Relaxed point defects in Pr2Pd2O7 (Fd-3m)

Each is one defect in a periodic cell, named by the atoms that it adds and removes. Nearby atoms may have rearranged, and its site needn't be the most stable one. Unless it was free, the lattice is the bulk crystal's, which may come from another functional.

One O vacancy (O55Pd16Pr16), relaxed in r2SCAN:
87
Lattice="0 10.453 0 -10.453 0 0 0 0 10.453" pbc="T T T"
Pd -7.838 2.569 0.044
Pr -2.611 2.607 0.006
Pd -5.233 5.206 0.014
Pr -7.838 7.866 0.023
O -1.311 9.134 0.844
O -6.484 3.819 0.914
O -3.982 1.307 1.307
O -0.865 1.307 1.307
O -9.151 3.453 1.318
O -3.886 4.39 1.3
O -9.144 6.533 1.307
O -6.086 6.533 1.307
O -1.757 6.533 1.307
O -3.886 8.676 1.313
O -9.151 9.614 1.295
O -6.484 9.247 1.699
O -1.311 3.932 1.769
Pd -7.838 0.044 2.569
Pr -2.611 0.006 2.607
Pd -0.012 2.621 2.621
Pr -7.838 5.2 2.591
Pd -2.607 5.25 2.616
Pr -10.44 7.843 2.623
Pd -5.233 7.86 2.599
Pr -5.09 2.7 2.7
O -9.151 1.318 3.453
O -3.946 6.538 3.463
O -6.484 0.914 3.819
O -1.311 1.769 3.932
O -9.606 3.921 3.921
O -6.53 3.93 3.93
O -1.309 6.095 3.925
O -6.553 7.01 3.9
O -4.38 9.158 3.909
O -1.314 9.155 3.912
O -3.445 3.953 3.953
O -8.711 9.113 3.953
O -3.886 1.3 4.39
O -9.141 6.514 4.376
Pd -5.233 0.014 5.206
Pr -7.838 2.591 5.2
Pd -2.607 2.616 5.25
Pd -0.001 5.228 5.228
Pd -7.853 7.84 5.226
Pr -2.62 7.846 5.221
Pr -10.44 10.444 5.223
Pr -5.269 5.255 5.255
O -1.309 3.925 6.095
O -6.553 9.167 6.056
O -9.144 1.307 6.533
O -6.086 1.307 6.533
O -1.757 1.307 6.533
O -3.946 3.463 6.538
O -9.141 4.376 6.514
O -6.978 6.533 6.533
O -3.911 6.533 6.533
O -0.849 6.533 6.533
O -3.946 9.604 6.528
O -9.141 8.691 6.552
O -6.553 3.9 7.01
O -1.309 9.141 6.972
Pr -10.44 2.623 7.843
Pd -7.853 5.226 7.84
Pr -2.62 5.221 7.846
Pr -5.269 7.811 7.811
Pd -0.001 7.838 7.838
Pd -2.607 10.451 7.817
Pr -7.838 0.023 7.866
Pd -5.233 2.599 7.86
O -3.886 1.313 8.676
O -9.141 6.552 8.691
O -1.311 0.844 9.134
O -8.711 3.953 9.113
O -1.309 6.972 9.141
O -9.606 9.146 9.146
O -6.53 9.136 9.136
O -3.445 9.114 9.114
O -6.484 1.699 9.247
O -4.38 3.909 9.158
O -1.314 3.912 9.155
O -6.553 6.056 9.167
O -9.151 1.295 9.614
O -3.946 6.528 9.604
Pr -10.44 5.223 10.444
Pr -5.09 10.366 10.366
Pd -0.012 10.445 10.445
Pd -2.607 7.817 10.451
